Relaxed structures: P42/mnm IrO2(101) on Fd-3m LuIr2(111)

2 cells of IrO2(101) on 2 of LuIr2(111), with [10-1] along [10-1]; the film is strained by +1.8% and −4.0% in the plane and +0.9% along its normal. The learned potential PET-MAD placed the film on the substrate, for up to three pairs of terminations. DFT then relaxed up to 6 Å on each side of the interface, with the rest of the substrate held and the rest of the film rigid, and the same atoms of each slab alone.

The interface (44 Ir, 12 Lu and 40 O atoms), relaxed in r2SCAN+rVV10:
96
Lattice="5.2542 0 0 0 9.1006 0 0 0 38.4" pbc="T T F"
Ir 1.298 0.739 7.107
Ir 3.968 0.739 7.1
Ir 2.631 3.051 7.095
Ir 1.341 5.289 7.1
Ir 3.925 5.289 7.107
Ir 0.004 7.602 7.095
Lu 0.004 3.029 8.342
Lu 2.631 7.579 8.342
Ir 2.632 1.521 9.19
Ir 0.005 6.071 9.19
Lu 2.63 4.547 9.645
Lu 0.003 9.097 9.645
Ir 1.312 2.278 11.287
Ir 3.957 2.281 11.276
Ir 0.005 4.543 11.28
Ir 1.33 6.831 11.276
Ir 3.939 6.828 11.287
Ir 2.632 9.093 11.28
Lu 0 0 12.887
Lu 2.627 4.55 12.887
Ir 2.582 7.574 13.448
Ir 0.049 3.058 13.485
Lu 2.644 1.544 13.901
Lu 5.251 6.063 13.884
Ir 1.231 8.37 15.509
Ir 3.916 8.456 15.467
Ir 1.406 3.845 15.583
Ir 4.004 3.848 15.583
Ir 2.658 6.112 15.601
Ir 0.107 1.573 15.725
Lu 2.841 1.727 17.097
Lu 5.198 6.115 17.07
Ir 2.719 4.6 17.782
Ir 5.094 8.959 17.768
Lu 2.452 7.838 17.991
Lu 0.382 3.063 18.343
O 2.126 1.834 19.085
O 5.162 5.78 19.109
O 2.566 6.19 19.231
O 4.849 1.205 19.274
Ir 3.71 2.699 20.032
Ir 4.104 7.212 20.014
Ir 1.229 0.327 20.056
Ir 1.384 4.894 20.08
O 0.198 3.447 20.824
O 2.913 8.621 20.846
O 2.842 4.082 21.002
O 0.302 8.021 20.968
O 1.525 1.227 21.912
O 4.117 1.758 21.92
O 1.41 5.704 22.028
O 4.08 6.333 21.958
Ir 3.077 0.349 22.697
Ir 0.434 2.617 22.691
Ir 0.433 7.175 22.748
Ir 3.058 4.914 22.758
O 2.016 3.471 23.541
O 4.652 4.051 23.526
O 2.034 8.019 23.528
O 4.654 8.616 23.534
O 3.26 1.192 24.505
O 0.637 1.785 24.505
O 3.263 5.748 24.53
O 0.626 6.344 24.531
Ir 4.854 0.352 25.32
Ir 2.227 2.629 25.321
Ir 4.854 4.903 25.32
Ir 2.227 7.179 25.321
O 3.797 3.489 26.134
O 1.177 4.037 26.136
O 3.797 8.04 26.134
O 1.177 8.587 26.136
O 5.048 1.182 27.122
O 2.421 1.796 27.124
O 5.048 5.732 27.122
O 2.421 6.347 27.124
Ir 1.404 0.367 27.934
Ir 4.032 2.611 27.933
Ir 1.404 4.917 27.934
Ir 4.032 7.161 27.933
O 0.415 3.42 28.676
O 3.041 4.105 28.678
O 0.415 7.971 28.676
O 3.041 8.655 28.678
O 1.647 1.19 29.739
O 4.275 1.787 29.74
O 1.647 5.741 29.739
O 4.275 6.337 29.74
Ir 3.292 0.244 30.5
Ir 0.663 2.734 30.501
Ir 3.292 4.794 30.5
Ir 0.663 7.284 30.501
O 2.211 3.451 31.297
O 4.84 4.084 31.299
O 2.211 8.002 31.297
O 4.84 8.634 31.299

The strained slab of P42/mnm IrO2(101) alone (20 Ir and 40 O atoms), relaxed in r2SCAN+rVV10:
60
Lattice="5.2542 0 0 0 9.1006 0 0 0 25.6" pbc="T T F"
O 4.934 1.198 6.862
O 2.307 1.788 6.862
O 4.934 5.749 6.862
O 2.307 6.338 6.862
Ir 1.204 0.449 7.629
Ir 3.832 2.537 7.629
Ir 1.204 5 7.629
Ir 3.832 7.087 7.629
O 0.208 3.479 8.384
O 2.834 4.057 8.384
O 0.208 8.03 8.384
O 2.834 8.607 8.384
O 1.464 1.162 9.442
O 4.091 1.824 9.442
O 1.464 5.713 9.442
O 4.091 6.374 9.442
Ir 3.08 0.336 10.19
Ir 0.453 2.649 10.19
Ir 3.08 4.886 10.19
Ir 0.453 7.199 10.19
O 2.054 3.464 11.008
O 4.681 4.072 11.008
O 2.054 8.014 11.008
O 4.681 8.622 11.008
O 3.285 1.193 11.995
O 0.657 1.792 11.995
O 3.285 5.744 11.995
O 0.657 6.342 11.995
Ir 4.88 0.354 12.796
Ir 2.253 2.631 12.796
Ir 4.88 4.905 12.796
Ir 2.253 7.181 12.796
O 3.823 3.491 13.61
O 1.202 4.039 13.611
O 3.823 8.041 13.61
O 1.202 8.589 13.611
O 5.073 1.184 14.597
O 2.447 1.798 14.599
O 5.073 5.734 14.597
O 2.447 6.349 14.599
Ir 1.429 0.369 15.409
Ir 4.057 2.613 15.409
Ir 1.429 4.919 15.409
Ir 4.057 7.163 15.409
O 0.441 3.422 16.152
O 3.067 4.107 16.154
O 0.441 7.972 16.152
O 3.067 8.657 16.154
O 1.672 1.192 17.215
O 4.3 1.789 17.215
O 1.672 5.743 17.215
O 4.3 6.339 17.215
Ir 3.317 0.246 17.976
Ir 0.689 2.736 17.976
Ir 3.317 4.796 17.976
Ir 0.689 7.286 17.976
O 2.237 3.453 18.773
O 4.865 4.086 18.774
O 2.237 8.004 18.773
O 4.865 8.636 18.774
